Relaxed surfaces of CTa2As2 (P-3m1)

Miller indices refer to the conventional cell with roughly a = 3.2 Å, c = 8.1 Å. A slab's termination, or an adsorbate's site, needn't be the most stable one. Unless it was free, the lattice is the bulk crystal's, which may come from another functional.

A (0001) slab (2 As, 1 C and 2 Ta atoms), relaxed in r2SCAN:
5
Lattice="3.1963 0 0 -1.5982 2.7681 0 0 0 21.2496" pbc="T T F"
As 0 1.845 7.442
Ta 1.598 0.923 9.428
C 0 0 10.625
Ta 0 1.845 11.822
As 1.598 0.923 13.808

A (0001) slab with F added as an adsorbate (8 As, 4 C, 1 F and 8 Ta atoms), relaxed in r2SCAN with the first 12 atoms held:
21
Lattice="6.3927 0 0 -3.1963 5.5362 0 0 0 21.2496" pbc="T T F"
As 0 1.845 6.192
As 3.196 1.845 6.192
As -1.598 4.614 6.192
As 1.598 4.614 6.192
Ta 1.598 0.923 8.178
Ta 4.795 0.923 8.178
Ta 0 3.691 8.178
Ta 3.196 3.691 8.178
C 0 0 9.375
C 3.196 0 9.375
C -1.598 2.768 9.375
C 1.598 2.768 9.375
Ta -1.598 4.614 10.511
Ta -0.007 1.842 10.588
Ta 3.204 1.842 10.589
Ta 1.599 4.622 10.589
As 4.798 0.925 12.491
F -1.592 4.617 12.508
As 1.604 1.362 12.782
As 0.384 3.477 12.782
As 2.826 3.477 12.786

A (0001) slab with F added as an adsorbate (8 As, 4 C, 1 F and 8 Ta atoms), relaxed in r2SCAN with the first 12 atoms held:
21
Lattice="6.3927 0 0 -3.1963 5.5362 0 0 0 21.2496" pbc="T T F"
As 0 1.845 6.192
As 3.196 1.845 6.192
As -1.598 4.614 6.192
As 1.598 4.614 6.192
Ta 1.598 0.923 8.178
Ta 4.795 0.923 8.178
Ta 0 3.691 8.178
Ta 3.196 3.691 8.178
C 0 0 9.375
C 3.196 0 9.375
C -1.598 2.768 9.375
C 1.598 2.768 9.375
Ta 1.598 4.613 10.541
Ta -0.004 1.848 10.598
Ta 3.201 1.848 10.599
Ta -1.598 4.609 10.598
As 1.597 0.922 12.345
As 0.077 3.735 12.55
As 4.795 0.834 12.55
As 3.119 3.736 12.55
F 1.593 0.92 14.089

A (0001) slab (8 As, 4 C and 8 Ta atoms), relaxed in r2SCAN with the first 12 atoms held:
20
Lattice="6.3927 0 0 -3.1963 5.5362 0 0 0 21.2496" pbc="T T F"
As 0 1.845 6.192
As 3.196 1.845 6.192
As -1.598 4.614 6.192
As 1.598 4.614 6.192
Ta 1.598 0.923 8.178
Ta 4.795 0.923 8.178
Ta 0 3.691 8.178
Ta 3.196 3.691 8.178
C 0 0 9.375
C 3.196 0 9.375
C -1.598 2.768 9.375
C 1.598 2.768 9.375
Ta -0.002 1.844 10.577
Ta 3.197 1.845 10.576
Ta -1.599 4.613 10.58
Ta 1.599 4.614 10.576
As 1.599 0.93 12.545
As 4.791 0.921 12.544
As 0.007 3.688 12.545
As 3.189 3.686 12.544
